Relaxed structures: I4/mmm MoSi2(001) on F-43m AlP(110)

6 cells of MoSi2(001) on 3 of AlP(110), with [100] along [1-1-2]; the film is strained by +4.6% and −1.4% in the plane and −0.1% along its normal. The learned potential PET-MAD placed the film on the substrate, for up to three pairs of terminations. DFT then relaxed up to 6 Å on each side of the interface, with the rest of the substrate held and the rest of the film rigid, and the same atoms of each slab alone.

The interface (30 Al, 18 Mo, 30 P and 36 Si atoms), relaxed in r2SCAN+rVV10:
114
Lattice="3.8633 5.4636 0 -7.7267 5.4636 0 0 0 43.2" pbc="T T F"
P -0.005 1.223 6.658
P -3.868 6.686 6.658
P -0.005 6.686 6.658
Al -1.936 2.326 7.266
Al -5.799 7.79 7.266
Al -1.936 7.79 7.266
Al -0.001 0.003 8.681
Al -3.864 5.466 8.681
Al -0.001 5.466 8.681
P -5.797 4.099 8.775
P -1.934 4.099 8.775
P 1.93 4.099 8.775
P 0 1.342 10.674
Al -1.93 2.717 10.713
P -3.863 6.806 10.674
P 0 6.806 10.674
Al -5.794 8.181 10.713
Al -1.93 8.181 10.713
Al 0 0 12.62
P -5.795 4.098 12.62
P -1.932 4.098 12.62
P 1.932 4.098 12.62
Al -3.863 5.464 12.62
Al 0 5.464 12.62
P 0 1.366 14.552
Al -1.932 2.732 14.552
Al 1.932 2.732 14.552
P -3.863 6.83 14.552
P 0 6.83 14.552
Al -1.932 8.195 14.552
Al 0 0 16.484
P -5.795 4.098 16.484
P -1.932 4.098 16.484
P 1.932 4.098 16.484
Al -3.863 5.464 16.484
Al 0 5.464 16.484
P 0 1.366 18.415
Al -1.932 2.732 18.415
Al 1.932 2.732 18.415
P -3.863 6.83 18.415
P 0 6.83 18.415
Al -1.932 8.195 18.415
Al -3.912 5.426 20.333
Al 0.005 5.447 20.329
Al 0.025 0.037 20.352
P -1.944 4.104 20.352
P 1.969 4.13 20.362
P -1.975 9.522 20.353
P 0.088 1.499 22.222
P -0.021 6.862 22.208
Al -2.042 8.062 22.222
Al -1.925 2.713 22.271
P -3.971 6.712 22.311
Al -5.712 8.307 22.352
Al -4.037 5.178 24.13
Al 0.214 0.308 24.233
P -1.921 4.1 24.187
P 2.074 4.441 24.192
Al -0.019 5.569 24.151
P -2.172 9.309 24.175
Si 0.674 1.74 26.308
Si -2.46 8.366 26.34
Si -1.951 3.636 26.435
Si -0.018 6.477 26.41
Si 2.494 4.484 26.453
Si -4.535 5.537 26.474
Mo -1.614 1.365 27.7
Mo -4.17 3.221 27.73
Mo 0.294 4.079 27.711
Mo -6.781 5.018 27.735
Mo -2.249 5.977 27.714
Mo -4.817 7.764 27.696
Si 0.644 1.841 28.926
Si 0.002 6.385 28.939
Si -1.939 3.671 28.97
Si 2.564 4.571 28.974
Si -4.525 5.474 28.967
Si -2.565 8.226 28.956
Si -1.612 1.389 30.269
Si -4.188 3.2 30.279
Si 0.315 4.11 30.269
Si -6.768 5.029 30.28
Si -2.252 5.944 30.271
Si -4.835 7.758 30.275
Mo 0.64 1.84 31.566
Mo -1.935 3.661 31.566
Mo 2.572 4.572 31.566
Mo -4.511 5.482 31.566
Mo -0.003 6.393 31.566
Mo -2.579 8.214 31.566
Si -1.612 1.385 32.835
Si -4.188 3.207 32.835
Si 0.32 4.117 32.835
Si -6.763 5.028 32.835
Si -2.256 5.939 32.835
Si -4.832 7.76 32.835
Si 0.644 1.84 34.128
Si -1.931 3.661 34.128
Si 2.576 4.572 34.128
Si -4.507 5.482 34.128
Si 0 6.393 34.128
Si -2.575 8.214 34.128
Mo -1.612 1.383 35.385
Mo -4.187 3.204 35.385
Mo 0.32 4.115 35.385
Mo -6.763 5.025 35.385
Mo -2.256 5.936 35.385
Mo -4.831 7.757 35.385
Si 0.646 1.838 36.606
Si -1.93 3.659 36.606
Si 2.577 4.569 36.606
Si -4.506 5.48 36.606
Si 0.002 6.391 36.606
Si -2.574 8.212 36.606

The strained slab of I4/mmm MoSi2(001) alone (18 Mo and 36 Si atoms), relaxed in r2SCAN+rVV10:
54
Lattice="3.8633 5.4636 0 -7.7267 5.4636 0 0 0 24" pbc="T T F"
Si 0.63 1.861 6.963
Si -1.946 3.682 6.962
Si 2.561 4.593 6.963
Si -4.521 5.503 6.963
Si -0.014 6.414 6.963
Si -2.59 8.235 6.963
Mo -1.624 1.406 8.141
Mo -4.199 3.227 8.141
Mo 0.308 4.138 8.141
Mo -6.775 5.048 8.141
Mo -2.268 5.959 8.141
Mo -4.843 7.78 8.141
Si 0.63 1.861 9.424
Si -1.946 3.682 9.424
Si 2.561 4.593 9.424
Si -4.521 5.504 9.424
Si -0.014 6.414 9.424
Si -2.59 8.235 9.424
Si -1.625 1.406 10.712
Si -4.2 3.228 10.712
Si 0.307 4.138 10.712
Si -6.776 5.049 10.712
Si -2.268 5.959 10.712
Si -4.844 7.78 10.712
Mo 0.629 1.862 12.004
Mo -1.947 3.683 12.004
Mo 2.56 4.593 12.004
Mo -4.522 5.504 12.004
Mo -0.015 6.415 12.004
Mo -2.591 8.236 12.004
Si -1.624 1.407 13.273
Si -4.199 3.228 13.273
Si 0.308 4.139 13.273
Si -6.775 5.05 13.273
Si -2.268 5.96 13.273
Si -4.843 7.782 13.273
Si 0.633 1.862 14.566
Si -1.943 3.683 14.566
Si 2.564 4.594 14.566
Si -4.519 5.504 14.566
Si -0.011 6.415 14.566
Si -2.587 8.236 14.566
Mo -1.623 1.405 15.823
Mo -4.199 3.226 15.823
Mo 0.308 4.136 15.823
Mo -6.774 5.047 15.823
Mo -2.267 5.958 15.823
Mo -4.843 7.779 15.823
Si 0.634 1.859 17.044
Si -1.942 3.681 17.044
Si 2.566 4.591 17.044
Si -4.517 5.502 17.044
Si -0.01 6.412 17.044
Si -2.585 8.234 17.044
